Relaxed surfaces of Zr2N2S (P-3m1)

Miller indices refer to the conventional cell with roughly a = 3.6 Å, c = 6.4 Å. A slab's termination, or an adsorbate's site, needn't be the most stable one. Unless it was free, the lattice is the bulk crystal's, which may come from another functional.

A (0001) slab (8 N, 4 S and 8 Zr atoms), relaxed in r2SCAN:
20
Lattice="3.6174 0 0 0 6.2656 0 0 0 27.8779" pbc="T T F"
S 0 0.128 7.691
Zr 1.809 5.376 9.294
Zr 0 2.017 9.525
N 0 4.084 9.673
N 1.809 1.112 9.952
N 1.809 5.224 11.512
N 0 2.09 11.665
Zr 0 4.189 11.945
Zr 1.809 1.035 12.108
S 1.809 3.181 13.942
S 0 6.218 13.936
Zr 0 2.098 15.77
Zr 1.809 5.209 15.933
N 1.809 1.042 16.213
N 0 4.175 16.366
N 0 2.02 17.926
N 1.809 5.315 18.205
Zr 1.809 1.116 18.353
Zr 0 4.022 18.584
S 1.809 3.004 20.186

A (0001) slab (4 N, 2 S and 4 Zr atoms), relaxed in r2SCAN:
10
Lattice="3.6174 0 0 -1.8087 3.1328 0 0 0 26.1492" pbc="T T F"
N 0 2.089 7.44
Zr 1.809 1.044 7.959
S 0 0 9.853
Zr 0 2.089 11.763
N 1.809 1.044 12.211
N 0 2.089 13.939
Zr 1.809 1.044 14.386
S 0 0 16.296
Zr 0 2.089 18.19
N 1.809 1.044 18.709

A (01-11) slab (12 N, 6 S and 12 Zr atoms), relaxed in r2SCAN:
30
Lattice="3.6174 0 0 -1.8087 7.1606 0 0 0 30.7807" pbc="T T F"
N 1.809 3.913 7.569
S 0 0.039 8.149
Zr 0 4.784 8.233
Zr 1.809 2.106 8.57
N 0 2.941 9.307
N 0 5.47 10.271
Zr 1.809 6.339 11.005
S 1.809 1.338 11.191
Zr 0 3.533 11.32
N 1.809 4.405 12.013
N 1.809 6.859 13.114
Zr 1.809 0.553 13.867
S 0 2.739 13.987
Zr 1.809 4.92 14.087
N 0 5.774 14.832
N 1.809 1.079 15.949
Zr 0 1.933 16.694
S 1.809 4.114 16.794
Zr 0 6.3 16.914
N 1.809 7.155 17.667
N 0 2.448 18.768
Zr 1.809 3.32 19.46
S 0 5.515 19.589
Zr 0 0.514 19.776
N 1.809 1.383 20.509
N 1.809 3.912 21.474
Zr 0 4.747 22.21
Zr 1.809 2.069 22.548
S 1.809 6.814 22.632
N 0 2.94 23.212

A (01-12) slab (24 N, 12 S and 24 Zr atoms), relaxed in r2SCAN:
60
Lattice="7.2349 0 0 0 8.9843 0 0 0 28.4714" pbc="T T F"
S 0 8.443 7.476
N 0 5.325 7.786
N 3.617 5.72 7.815
Zr 1.696 6.545 8.163
Zr 5.539 6.545 8.163
Zr 3.617 4.27 9.338
Zr 0 4.117 9.376
S 1.855 2.153 9.561
S 5.38 2.153 9.561
N 1.787 5.227 9.792
N 5.448 5.227 9.792
N 1.891 7.958 9.829
N 5.344 7.958 9.829
Zr 0 0.004 10.114
Zr 3.617 0.045 10.37
Zr 1.814 6.48 11.467
Zr 5.421 6.48 11.467
N 0 7.508 11.762
N 3.617 7.54 11.897
N 0 1.209 12.02
S 3.617 4.364 12.049
N 3.617 1.253 12.128
S 0 4.354 12.106
Zr 1.783 2.267 12.544
Zr 5.452 2.267 12.544
Zr 0 8.677 13.582
Zr 3.617 8.696 13.666
N 1.788 0.734 14.062
N 5.447 0.734 14.062
S 1.79 6.554 14.236
S 5.444 6.554 14.236
N 1.788 3.391 14.41
N 5.447 3.391 14.41
Zr 3.617 4.413 14.805
Zr 0 4.432 14.89
Zr 1.783 1.857 15.928
Zr 5.452 1.857 15.928
N 3.617 2.871 16.344
S 3.617 8.745 16.423
S 0 8.755 16.365
N 0 2.915 16.451
N 3.617 5.569 16.574
N 0 5.6 16.709
Zr 1.814 6.629 17.004
Zr 5.421 6.629 17.004
Zr 3.617 4.079 18.102
Zr 0 4.12 18.357
N 1.891 5.151 18.642
N 5.344 5.151 18.642
N 1.787 7.882 18.68
N 5.448 7.882 18.68
S 1.855 1.972 18.911
S 5.38 1.972 18.911
Zr 0 0.007 19.095
Zr 3.617 8.839 19.134
Zr 1.696 6.564 20.309
Zr 5.539 6.564 20.309
N 3.617 7.388 20.656
N 0 7.784 20.685
S 0 4.665 20.995

A (01-13) slab (12 N, 6 S and 12 Zr atoms), relaxed in r2SCAN:
30
Lattice="3.6174 0 0 -1.8087 11.3925 0 0 0 25.8695" pbc="T T F"
N 1.809 2.891 7.713
Zr 0 3.885 7.956
S 0 8.595 8.619
N 0 5.609 9.084
Zr 1.809 1.847 9.54
Zr 1.809 6.984 9.491
N 0 2.944 9.734
S 1.809 11.365 10.142
Zr 0 4.597 11.067
N 1.809 8.342 11.108
Zr 0 9.422 11.212
N 1.809 5.681 11.258
S 1.809 2.616 12.099
N 0 10.932 12.762
Zr 1.809 7.139 12.877
Zr 0 0.614 12.992
N 0 8.214 13.107
S 0 5.138 13.77
N 0 2.072 14.611
Zr 0 9.724 14.658
Zr 1.809 3.156 14.802
N 1.809 10.804 14.761
S 1.809 7.781 15.728
N 1.809 4.81 16.135
Zr 0 5.906 16.33
Zr 0 0.77 16.379
N 1.809 2.144 16.785
S 0 10.551 17.25
Zr 1.809 3.868 17.913
N 0 4.862 18.156
